Relaxed surfaces of Ge17Se2 (R-3m)

Miller indices refer to the conventional cell with roughly a = 4.0 Å, c = 94.1 Å. A slab's termination, or an adsorbate's site, needn't be the most stable one. Unless it was free, the lattice is the bulk crystal's, which may come from another functional.

A (0001) slab (34 Ge and 4 Se atoms), relaxed in r2SCAN+rVV10:
38
Lattice="4.016 0 0 0 6.9559 0 0 0 45.2625" pbc="T T F"
Ge 0 0.173 7.44
Se 0 2.366 8.452
Se 2.008 5.78 8.473
Ge 0 2.289 10.803
Ge 2.008 5.821 10.878
Ge 0 4.612 11.601
Ge 2.008 1.181 11.654
Ge 2.008 1.154 14.094
Ge 0 4.627 14.062
Ge 2.008 3.475 14.89
Ge 0 6.944 14.891
Ge 2.008 3.477 17.339
Ge 0 6.948 17.34
Ge 0 2.314 18.145
Ge 2.008 5.793 18.152
Ge 0 2.317 20.595
Ge 2.008 5.795 20.6
Ge 2.008 1.159 21.407
Ge 0 4.636 21.407
Ge 2.008 1.16 23.856
Ge 0 4.639 23.856
Ge 0 0.002 24.667
Ge 2.008 3.479 24.663
Ge 0 0.004 27.118
Ge 2.008 3.481 27.11
Ge 0 2.326 27.922
Ge 2.008 5.798 27.924
Ge 0 2.331 30.372
Ge 2.008 5.799 30.373
Ge 2.008 1.165 31.168
Ge 0 4.648 31.201
Ge 2.008 1.137 33.608
Ge 0 4.662 33.662
Ge 2.008 3.453 34.384
Ge 0 0.03 34.46
Se 2.008 3.495 36.79
Se 0 6.909 36.81
Ge 0 2.146 37.822

A (10-17) slab (68 Ge and 8 Se atoms), relaxed in r2SCAN+rVV10 with the first 28 atoms held:
76
Lattice="4.016 0 0 -2.008 32.3955 0 0 0 27.3688" pbc="T T F"
Ge 2.008 16.278 11.237
Ge 2.008 25.542 11.235
Ge 0 19.721 11.543
Se 0 28.888 11.566
Ge 2.008 23.168 11.849
Ge 0 26.591 12.161
Ge 2.008 30.653 12.307
Ge 2.008 2.319 12.454
Ge 0 5.742 12.766
Se 2.008 0.022 13.048
Ge 2.008 9.189 13.071
Ge 0 3.368 13.38
Ge 0 12.633 13.378
Ge 2.008 6.818 13.685
Ge 2.008 16.076 13.684
Ge 0 10.262 13.991
Ge 0 19.52 13.991
Ge 2.008 13.705 14.298
Ge 2.008 22.964 14.297
Ge 0 17.149 14.604
Ge 0 26.414 14.602
Ge 2.008 20.593 14.91
Se 2.008 29.759 14.934
Ge 0 24.04 15.216
Ge 2.008 27.462 15.528
Ge 0 31.524 15.674
Ge 0 3.191 15.821
Ge 2.008 6.613 16.133
Ge 0 17.202 6.849
Ge 0 9.501 7.198
Ge 0 24.383 7.542
Ge 2.008 10.983 7.563
Ge 2.008 13.404 7.671
Ge 0 14.873 7.911
Ge 2.008 18.166 7.977
Ge 2.008 20.593 8.17
Se 2.008 27.627 8.168
Ge 0 22.011 8.51
Ge 2.008 25.227 8.792
Ge 0 29.095 8.936
Ge 2.008 5.101 9.107
Ge 0 8.507 9.574
Ge 0 1.381 9.733
Se 2.008 31.529 9.701
Ge 2.008 2.75 9.98
Ge 2.008 11.87 10.013
Ge 0 6.06 10.238
Ge 0 15.183 10.352
Ge 2.008 18.685 10.552
Ge 2.008 9.45 10.655
Ge 0 12.851 10.996
Ge 0 22.078 10.969
Ge 0 10.041 16.375
Se 0 0.914 16.604
Ge 2.008 13.435 16.714
Ge 2.008 4.272 16.762
Ge 0 7.711 17.005
Ge 0 16.784 17.129
Ge 2.008 11.019 17.349
Ge 2.008 20.157 17.401
Ge 0 21.524 17.738
Ge 0 23.973 17.702
Ge 0 14.354 17.808
Ge 2.008 27.116 18.009
Ge 2.008 17.779 18.197
Ge 0 28.475 18.257
Se 0 30.718 18.293
Ge 2.008 24.786 18.973
Ge 0 0.799 19.201
Ge 2.008 4.666 19.212
Ge 0 7.95 19.458
Ge 2.008 9.425 19.7
Ge 2.008 11.847 19.802
Se 2.008 2.292 19.928
Ge 0 13.335 20.175
Ge 0 5.576 20.416

A (10-17) slab (68 Ge and 8 Se atoms), relaxed in r2SCAN+rVV10 with the first 28 atoms held:
76
Lattice="4.016 0 0 -2.008 32.3955 0 0 0 27.3689" pbc="T T F"
Ge 0 21.464 11.237
Se 0 30.631 11.26
Ge 2.008 24.911 11.543
Ge 0 28.334 11.854
Ge 0 0 12.001
Ge 2.008 4.062 12.147
Ge 0 7.485 12.459
Se 2.008 1.765 12.742
Ge 2.008 10.932 12.765
Ge 0 5.111 13.074
Ge 0 14.375 13.071
Ge 2.008 8.561 13.378
Ge 2.008 17.819 13.378
Ge 0 12.004 13.685
Ge 0 21.263 13.684
Ge 2.008 15.448 13.991
Ge 2.008 24.706 13.991
Ge 0 18.891 14.298
Ge 0 28.156 14.295
Ge 2.008 22.335 14.604
Se 2.008 31.502 14.627
Ge 0 25.782 14.91
Ge 2.008 29.205 15.221
Ge 2.008 0.871 15.368
Ge 0 4.933 15.514
Ge 2.008 8.356 15.826
Se 0 2.636 16.109
Ge 0 11.803 16.132
Ge 2.008 14.735 7.142
Ge 0 26.171 7.19
Ge 0 16.187 7.538
Ge 2.008 22.517 7.457
Ge 0 18.614 7.657
Ge 2.008 20.056 7.939
Se 2.008 29.379 7.871
Ge 0 23.801 8.111
Ge 2.008 26.972 8.458
Ge 0 30.846 8.634
Ge 2.008 6.776 8.719
Se 0 0.844 9.395
Ge 0 3.091 9.407
Ge 2.008 13.77 9.538
Ge 2.008 4.443 9.669
Ge 0 10.048 9.715
Ge 0 7.606 9.977
Ge 0 17.058 9.993
Ge 2.008 11.334 10.224
Ge 2.008 20.365 10.397
Ge 0 23.815 10.615
Ge 0 14.644 10.651
Ge 2.008 27.266 10.899
Ge 2.008 18.016 10.984
Ge 2.008 15.251 16.385
Ge 2.008 6.001 16.47
Ge 0 18.623 16.718
Ge 0 9.452 16.754
Ge 2.008 12.902 16.971
Ge 2.008 21.933 17.145
Ge 0 16.209 17.376
Ge 0 25.661 17.392
Ge 0 23.219 17.653
Ge 2.008 28.823 17.7
Ge 2.008 19.497 17.831
Se 2.008 0.027 17.974
Ge 0 30.176 17.962
Ge 0 2.421 18.735
Ge 2.008 26.49 18.65
Ge 2.008 6.295 18.911
Ge 0 9.466 19.258
Ge 2.008 13.21 19.43
Se 2.008 3.888 19.497
Ge 0 14.652 19.712
Ge 0 17.08 19.831
Ge 2.008 10.75 19.912
Ge 0 7.096 20.179
Ge 2.008 18.532 20.227

A (11-23) slab (102 Ge and 12 Se atoms), relaxed in r2SCAN+rVV10:
114
Lattice="6.9559 0 0 -1.1593 31.4268 0 0 0 25.7668" pbc="T T F"
Ge 3.152 19.91 6.894
Ge 5.439 23.194 7.109
Ge 0.744 26.511 7.086
Ge 1.254 15.826 7.176
Ge 2.988 17.509 7.626
Se 3.341 29.471 7.588
Se 2.465 1.304 7.807
Ge 4.981 4.319 7.75
Ge 5.293 20.801 7.752
Ge 0.596 24.162 7.911
Ge 0.314 7.563 8.067
Ge 2.416 11.093 8.143
Ge 2.867 27.274 8.087
Ge -0.962 31.381 8.052
Ge 2.121 13.68 8.539
Ge 2.841 3.426 8.638
Ge 5.107 6.6 8.749
Ge 0.433 9.89 8.935
Ge 4.76 16.662 9.042
Ge 0.196 17.301 9.017
Ge 0.027 19.766 9.178
Ge 2.326 20.669 9.169
Ge 4.323 14.318 9.274
Ge 2.236 23.118 9.367
Ge 4.591 23.895 9.375
Ge -0.076 27.15 9.386
Ge 4.543 26.341 9.606
Ge 2.387 30.73 9.612
Se 0.014 29.623 9.745
Se 5.869 1.089 9.936
Ge 5.873 3.534 9.972
Ge 1.249 4.259 10.283
Ge 1.217 6.712 10.261
Ge 3.521 7.58 10.308
Ge 3.375 10.053 10.324
Ge 5.757 10.749 10.526
Ge 5.865 13.184 10.735
Ge 1.203 14.09 10.803
Ge 1.155 16.5 11.094
Ge 3.465 17.328 11.085
Ge 3.445 19.778 11.182
Ge 5.791 20.512 11.261
Ge 5.723 22.973 11.365
Ge 1.074 23.8 11.439
Ge 1.011 26.265 11.443
Se 3.456 29.356 11.647
Ge 3.356 26.952 11.669
Se 2.401 0.978 11.849
Ge -1.074 31.08 12.041
Ge 4.747 4.145 12.096
Ge 2.42 3.342 12.248
Ge 4.692 6.618 12.298
Ge 0.073 7.374 12.336
Ge 0.011 9.822 12.503
Ge 2.34 10.62 12.489
Ge 2.339 13.051 12.672
Ge 4.629 13.914 12.762
Ge 4.646 16.358 13.005
Ge -0.02 17.222 13.094
Ge -0.022 19.652 13.278
Ge 2.308 20.45 13.264
Ge 2.246 22.898 13.43
Ge 4.583 23.654 13.469
Ge -0.102 26.93 13.519
Ge 4.528 26.127 13.671
Ge 2.233 30.618 13.726
Se -0.082 29.294 13.917
Se 5.818 0.916 14.119
Ge 5.918 3.32 14.098
Ge 1.307 4.008 14.323
Ge 1.245 6.472 14.327
Ge 3.552 7.299 14.402
Ge 3.484 9.76 14.506
Ge 5.83 10.495 14.585
Ge 5.809 12.944 14.682
Ge 1.163 13.772 14.673
Ge 1.116 16.182 14.963
Ge 3.41 17.088 15.032
Ge 3.517 19.523 15.241
Ge 5.899 20.219 15.443
Ge 5.753 22.692 15.458
Ge 1.102 23.56 15.505
Ge 1.07 26.013 15.483
Ge 3.401 26.738 15.794
Se 3.405 29.183 15.831
Se 2.305 0.649 16.022
Ge 4.732 3.931 16.161
Ge 5.728 30.969 16.155
Ge 2.395 3.122 16.38
Ge 4.684 6.377 16.391
Ge 0.083 7.154 16.4
Ge 4.951 15.954 16.492
Ge -0.008 9.603 16.597
Ge 2.292 10.506 16.589
Ge 4.514 13.61 16.725
Ge 2.123 12.971 16.75
Ge 1.886 20.382 16.832
Ge 4.167 23.672 17.018
Ge -0.522 26.846 17.129
Ge 0.198 16.592 17.228
Ge -0.098 19.179 17.623
Ge 6.408 2.998 17.68
Ge 2.004 22.709 17.7
Ge 2.121 30.318 17.715
Ge 1.722 6.11 17.855
Ge 3.981 9.471 18.015
Ge 4.293 25.953 18.017
Se -0.146 28.968 17.959
Ge 6.287 12.763 18.141
Se 5.933 0.801 18.179
Ge 1.065 14.446 18.591
Ge 1.575 3.761 18.68
Ge 3.835 7.078 18.658
Ge 6.123 10.362 18.873

A (10-11) slab (102 Ge and 12 Se atoms), relaxed in r2SCAN+rVV10:
114
Lattice="8.0319 0 0 -2.008 31.384 0 0 0 24.3267" pbc="T T F"
Ge -1.331 20.798 7.145
Ge 1.316 20.809 7.145
Ge 0.075 0.251 7.251
Ge 1.907 3.917 7.636
Ge 2.68 10.947 7.596
Ge 5.348 10.952 7.604
Ge -0.011 26.999 7.627
Ge 1.811 23.079 7.763
Ge 6.183 23.066 7.763
Se 5.974 1.595 7.924
Se 2.037 1.487 8.149
Ge -0.002 16.933 8.087
Ge 2.035 13.177 8.249
Ge 5.988 13.183 8.256
Ge 3.999 24.119 8.337
Ge -0.027 24.599 8.313
Ge 4.001 7.289 8.582
Ge 3.979 26.552 8.628
Ge 5.984 3.759 8.698
Ge -0.002 14.486 8.82
Ge 4.009 14.518 8.837
Se 2.008 29.943 9.018
Ge 3.789 4.828 9.071
Ge 4.01 16.928 9.143
Ge 6.157 27.547 9.197
Ge 1.827 27.568 9.209
Ge 0.151 4.669 9.289
Se 6.002 30.008 9.348
Ge -0.031 7.073 9.606
Ge 1.808 17.82 9.616
Ge 6.217 17.808 9.615
Ge 1.957 20.318 9.555
Ge 6.071 20.301 9.554
Ge 5.997 10.542 10.04
Ge 2.022 10.556 10.036
Ge 5.834 8.048 10.115
Ge 2.144 8.064 10.09
Ge 3.843 31.166 10.253
Ge 2.138 0.303 10.503
Ge -0.014 23.6 10.645
Ge 4.021 21.071 10.712
Ge -0.007 21.14 10.752
Ge 4.015 23.52 10.759
Ge -0.006 11.351 11.216
Ge 4.014 13.738 11.225
Ge -0.004 13.79 11.201
Ge 4.012 11.286 11.257
Se 4.147 1.718 11.447
Ge 3.976 4.101 11.457
Ge 1.979 26.837 11.569
Ge 6.057 26.929 11.631
Se 0.045 1.637 11.687
Ge 0.042 4.027 11.689
Ge 1.998 24.403 11.84
Ge 6.017 24.464 11.83
Ge 2.015 17.106 12.014
Ge 6.022 17.105 12.014
Ge 2.001 14.664 12.313
Ge 6.026 14.665 12.312
Ge 6.031 7.306 12.497
Ge 2.018 7.367 12.487
Ge 3.974 27.743 12.637
Se 3.971 30.132 12.639
Ge 5.99 4.841 12.696
Ge 2.037 4.932 12.758
Ge 0.04 27.668 12.87
Se -0.131 30.051 12.88
Ge 0.002 18.032 13.102
Ge 4.02 17.98 13.125
Ge 4.022 20.418 13.111
Ge 0.004 20.483 13.069
Ge 0.001 8.249 13.568
Ge 4.023 10.63 13.574
Ge -0.005 10.699 13.615
Ge 4.03 8.17 13.681
Ge 3.886 0.083 13.824
Ge 0.173 0.604 14.074
Ge 1.872 23.705 14.236
Ge 6.214 23.721 14.212
Ge 1.994 21.214 14.29
Ge 6.051 21.228 14.286
Ge 2.208 13.949 14.711
Ge 5.831 13.962 14.712
Ge 4.047 24.696 14.721
Ge 2.058 11.452 14.772
Ge 5.977 11.469 14.773
Se 6.046 1.762 14.979
Ge 3.865 27.1 15.038
Ge 2.189 4.201 15.118
Ge 5.89 4.223 15.13
Ge 0.006 14.842 15.183
Se 2.008 1.827 15.309
Ge 0.227 26.942 15.256
Ge 0.007 17.252 15.49
Ge 4.018 17.283 15.507
Ge 6.064 28.01 15.628
Ge 0.037 5.217 15.699
Ge 0.015 24.48 15.745
Ge 4.043 7.17 16.014
Ge 0.017 7.651 15.99
Ge 1.98 18.592 16.078
Ge 6.06 18.586 16.07
Ge 4.018 14.836 16.24
Se 1.979 30.282 16.178
Se 6.074 30.175 16.403
Ge 2.205 8.69 16.564
Ge 5.865 8.703 16.563
Ge 4.027 4.77 16.7
Ge -1.332 20.818 16.723
Ge 1.336 20.822 16.731
Ge 2.109 27.852 16.691
Ge 5.949 0.135 17.076
Ge 2.7 10.961 17.182
Ge 5.347 10.971 17.182

A (1 0 -1 10) slab (68 Ge and 8 Se atoms), relaxed in r2SCAN+rVV10:
76
Lattice="4.016 0 0 0 33.4366 0 0 0 24.8053" pbc="T T F"
Ge 2.008 10.382 6.123
Ge 2.008 3.54 6.486
Ge 2.008 17.076 6.717
Ge 2.008 23.794 7.012
Se 0 27.116 7.037
Ge 0 6.884 7.109
Ge 0 11.338 7.072
Ge 2.008 8.225 7.323
Ge 2.008 28.691 7.538
Ge 0 4.516 7.62
Ge 0 18.09 7.625
Ge 0 0.136 7.934
Ge 2.008 1.505 7.939
Ge 0 13.576 7.93
Ge 2.008 14.973 8.02
Ge 0 24.866 8.047
Se 0 31.315 7.992
Ge 0 20.345 8.493
Ge 2.008 21.784 8.51
Ge 2.008 8.574 9.804
Ge 0 5.051 10.063
Se 2.008 28.96 10.083
Ge 0 12.35 10.153
Ge 2.008 1.671 10.426
Ge 2.008 15.523 10.404
Ge 0 25.562 10.416
Ge 0 9.869 10.472
Ge 0 31.069 10.584
Ge 0 19.177 10.744
Ge 2.008 6.288 10.76
Ge 2.008 22.271 10.916
Ge 0 16.744 11.081
Ge 2.008 26.771 11.097
Ge 0 2.842 11.236
Se 2.008 32.801 11.209
Ge 2.008 13.236 11.282
Ge 0 23.453 11.61
Ge 2.008 20.048 11.87
Ge 0 9.771 12.935
Ge 2.008 6.366 13.195
Ge 0 16.583 13.523
Ge 2.008 26.977 13.57
Se 0 30.455 13.596
Ge 0 3.048 13.709
Ge 2.008 13.075 13.724
Ge 0 7.548 13.889
Ge 0 23.531 14.046
Ge 2.008 10.642 14.061
Ge 2.008 32.187 14.221
Ge 2.008 19.95 14.334
Ge 2.008 4.257 14.389
Ge 0 14.297 14.401
Ge 0 28.148 14.38
Se 0 0.859 14.723
Ge 2.008 17.469 14.652
Ge 2.008 24.768 14.742
Ge 0 21.245 15.001
Ge 0 8.035 16.296
Ge 2.008 9.474 16.312
Ge 2.008 4.953 16.758
Ge 0 14.846 16.786
Se 2.008 31.94 16.814
Ge 2.008 16.243 16.875
Ge 0 28.314 16.866
Ge 2.008 29.683 16.872
Ge 2.008 11.729 17.18
Ge 2.008 25.303 17.185
Ge 0 1.128 17.267
Ge 0 21.594 17.483
Ge 2.008 18.481 17.734
Ge 2.008 22.935 17.697
Se 2.008 2.703 17.769
Ge 0 6.025 17.793
Ge 0 12.743 18.089
Ge 0 26.279 18.319
Ge 0 19.437 18.682

A (2 0 -2 11) slab (102 Ge and 12 Se atoms), relaxed in r2SCAN+rVV10 with the first 42 atoms held:
114
Lattice="4.016 0 0 -2.008 64.0083 0 0 0 24.1234" pbc="T T F"
Se 2.008 31.995 10.338
Ge 0 37.722 10.357
Ge 2.008 55.172 10.358
Se 0 60.899 10.377
Ge 0 13.243 10.602
Ge 2.008 19.066 10.601
Ge 0 35.319 10.845
Ge 2.008 41.148 10.843
Ge 0 58.574 10.85
Ge 2.008 16.666 11.089
Ge 0 22.489 11.088
Ge 2.008 62.622 11.21
Ge 2.008 38.748 11.331
Ge 0 44.571 11.331
Ge 2.008 2.663 11.57
Ge 0 20.089 11.576
Ge 2.008 25.918 11.574
Ge 0 42.171 11.819
Ge 2.008 47.994 11.818
Se 2.008 0.338 12.042
Ge 0 6.064 12.061
Ge 2.008 23.515 12.062
Se 0 29.241 12.081
Ge 2.008 45.594 12.306
Ge 0 51.417 12.305
Ge 0 3.661 12.55
Ge 2.008 9.49 12.547
Ge 0 26.916 12.554
Ge 0 49.016 12.793
Ge 2.008 54.839 12.792
Ge 2.008 30.965 12.914
Ge 2.008 7.09 13.035
Ge 0 12.913 13.035
Ge 0 35.013 13.274
Ge 2.008 52.439 13.28
Ge 0 58.268 13.278
Ge 0 10.513 13.523
Ge 2.008 16.336 13.522
Se 0 32.688 13.746
Ge 2.008 38.415 13.765
Ge 0 55.865 13.766
Se 2.008 61.592 13.785
Se 2.008 59.593 6.892
Ge 2.008 13.648 7.075
Ge 0 55.799 7.074
Ge 2.008 21.395 7.269
Ge 2.008 35.685 7.424
Ge 0 15.091 7.593
Ge 2.008 43.54 7.556
Ge 2.008 57.217 7.556
Ge 0 61.074 7.748
Ge 0 17.506 7.829
Ge 0 37.165 7.864
Ge 0 39.614 8.007
Ge 2.008 18.98 8.138
Ge 2.008 5.516 8.285
Ge 0 24.74 8.339
Ge 2.008 41.068 8.361
Ge 0 22.266 8.525
Se 2.008 28.3 8.619
Ge 2.008 50.781 8.616
Se 2.008 63.575 8.65
Ge 0 1.814 8.729
Ge 0 44.43 8.778
Ge 0 46.916 8.898
Ge 2.008 3.15 9.11
Ge 2.008 25.938 9.103
Ge 0 54.295 9.247
Ge 2.008 48.311 9.331
Ge 0 8.752 9.438
Ge 2.008 12.493 9.404
Ge 0 29.854 9.516
Ge 0 6.302 9.571
Ge 0 51.76 9.727
Ge 2.008 34.407 9.761
Ge 2.008 10.029 9.98
Ge 2.008 57.554 9.951
Ge 0 15.711 10.089
Ge 2.008 13.867 14.035
Ge 0 19.55 14.144
Ge 2.008 36.033 14.172
Ge 0 41.827 14.397
Ge 2.008 59.18 14.363
Ge 2.008 23.277 14.553
Ge 0 63.734 14.607
Ge 0 17.086 14.72
Ge 2.008 20.827 14.685
Ge 2.008 45.276 14.793
Ge 0 39.292 14.877
Ge 0 3.641 15.02
Ge 0 26.429 15.014
Ge 0 46.671 15.225
Ge 0 49.157 15.346
Ge 2.008 27.765 15.395
Se 0 1.279 15.504
Se 2.008 30.012 15.474
Ge 2.008 42.807 15.507
Ge 2.008 7.312 15.599
Ge 2.008 4.839 15.785
Ge 0 24.063 15.838
Ge 2.008 52.52 15.762
Ge 0 10.599 15.986
Ge 0 53.973 16.117
Ge 2.008 12.073 16.294
Ge 0 56.422 16.259
Ge 0 32.513 16.376
Ge 2.008 14.488 16.531
Ge 2.008 36.37 16.567
Ge 2.008 50.047 16.567
Ge 2.008 57.902 16.7
Ge 0 8.184 16.854
Ge 0 15.931 17.048
Ge 0 37.789 17.049
Se 2.008 33.994 17.231

A (01-12) slab (102 Ge and 12 Se atoms), relaxed in r2SCAN+rVV10 with the first 44 atoms held:
114
Lattice="8.0319 0 0 0 31.4481 0 0 0 24.3054" pbc="T T F"
Ge 0 14.246 10.328
Ge 4.016 14.246 10.328
Ge 2.008 31.192 10.418
Ge 6.024 31.192 10.418
Ge 0 16.689 10.509
Ge 4.016 16.689 10.509
Ge 2.008 7.664 11.004
Ge 6.024 7.664 11.004
Ge 0 23.995 11.049
Ge 4.016 23.995 11.049
Ge 2.008 10.107 11.185
Ge 6.024 10.107 11.185
Ge 0 26.44 11.23
Ge 4.016 26.44 11.23
Se 0 1.177 11.687
Se 4.016 1.177 11.687
Ge 2.008 17.409 11.724
Ge 6.024 17.409 11.724
Ge 0 3.543 11.862
Ge 4.016 3.543 11.862
Ge 2.008 19.852 11.905
Ge 6.024 19.852 11.905
Ge 0 10.827 12.4
Ge 4.016 10.827 12.4
Ge 2.008 27.136 12.444
Ge 6.024 27.136 12.444
Ge 0 13.27 12.581
Ge 4.016 13.27 12.581
Se 2.008 29.502 12.618
Se 6.024 29.502 12.618
Ge 2.008 4.239 13.076
Ge 6.024 4.239 13.076
Ge 0 20.572 13.121
Ge 4.016 20.572 13.121
Ge 2.008 6.684 13.257
Ge 6.024 6.684 13.257
Ge 0 23.014 13.301
Ge 4.016 23.014 13.301
Ge 2.008 13.99 13.797
Ge 6.024 13.99 13.797
Ge 0 30.935 13.887
Ge 4.016 30.935 13.887
Ge 2.008 16.433 13.977
Ge 6.024 16.433 13.977
Ge 2.01 15.755 7.102
Ge 6.023 15.804 7.11
Ge 7.964 0.304 7.195
Ge 4.697 7.867 7.504
Ge 7.35 7.868 7.5
Ge 1.332 24.091 7.456
Ge 6.676 24.103 7.461
Ge 6.043 3.844 7.916
Ge 0.011 17.02 8.013
Ge 4.005 17.027 8.015
Se 5.988 1.366 8.202
Se 2.079 1.465 8.169
Ge 1.967 26.251 8.241
Ge 6.02 26.259 8.249
Ge 4.107 10.06 8.292
Ge 7.941 10.063 8.291
Ge 0.007 19.34 8.811
Ge 4.01 19.354 8.798
Ge 2.008 11.242 8.894
Ge 6.024 11.439 8.898
Ge 8.014 27.491 8.901
Se 3.994 29.777 8.91
Ge 1.96 3.624 8.979
Ge 2.008 13.833 8.968
Ge 6.024 13.945 8.976
Ge 3.99 27.432 8.972
Se 0.022 29.931 9.108
Ge 4.194 4.469 9.552
Ge 7.808 4.52 9.585
Ge 2.004 20.638 9.551
Ge 6.029 20.626 9.552
Ge 1.993 23.246 9.746
Ge 6.036 23.24 9.747
Ge 4.028 6.955 9.754
Ge 8.021 6.984 9.759
Ge 2.018 23.695 14.546
Ge 0.015 7.433 14.559
Ge 4.004 7.439 14.558
Ge 6.012 23.724 14.551
Ge 2.232 26.159 14.721
Ge 0.004 10.041 14.755
Ge 4.011 10.053 14.753
Ge 5.846 26.21 14.753
Se 1.986 0.747 15.198
Ge 6.05 3.247 15.333
Ge 4.016 16.734 15.33
Ge 0 16.845 15.337
Ge 0.048 27.055 15.326
Se 6.046 0.902 15.396
Ge 2.026 3.188 15.404
Ge 4.016 19.239 15.407
Ge 0 19.437 15.411
Ge 2.001 11.339 15.494
Ge 6.03 11.325 15.508
Ge 2.099 20.616 16.014
Ge 5.933 20.618 16.013
Ge 0.041 4.428 16.065
Ge 4.02 4.42 16.056
Se 7.961 29.214 16.136
Se 4.052 29.312 16.103
Ge 1.997 13.659 16.293
Ge 6.035 13.652 16.29
Ge 3.997 26.835 16.389
Ge 0.676 6.587 16.85
Ge 3.364 6.576 16.845
Ge 2.69 22.811 16.806
Ge 5.343 22.812 16.801
Ge 2.076 30.375 17.11
Ge 4.017 14.875 17.195
Ge 8.03 14.924 17.203
